Relaxed crystal structures

YbSiF6 (R-3m), relaxed in r2SCAN:
{"group": "R-3m", "cell": {"a": 6.852, "c": 6.473}, "sites": [["Yb", "3a", 0, 0, 0], ["Si", "3b", 0, 0, 0.5], ["F", "18h", 0.1144, 0.8856, 0.6554]]}

YbSiF6 (R-3), relaxed in r2SCAN:
{"group": "R-3", "cell": {"a": 5.175, "c": 13.979}, "sites": [["Yb", "3a", 0, 0, 0], ["Si", "3b", 0, 0, 0.5], ["F", "18f", 0.3246, 0.3955, 0.0966]]}

CaSiF6 (R-3m), relaxed in r2SCAN:
{"group": "R-3m", "cell": {"a": 6.817, "c": 6.398}, "sites": [["Ca", "3a", 0, 0, 0], ["Si", "3b", 0, 0, 0.5], ["F", "18h", 0.1147, 0.8853, 0.6575]]}

HgSiF6 (R-3m), relaxed in r2SCAN:
{"group": "R-3m", "cell": {"a": 6.933, "c": 6.314}, "sites": [["Hg", "3a", 0, 0, 0], ["Si", "3b", 0, 0, 0.5], ["F", "18h", 0.113, 0.887, 0.6596]]}
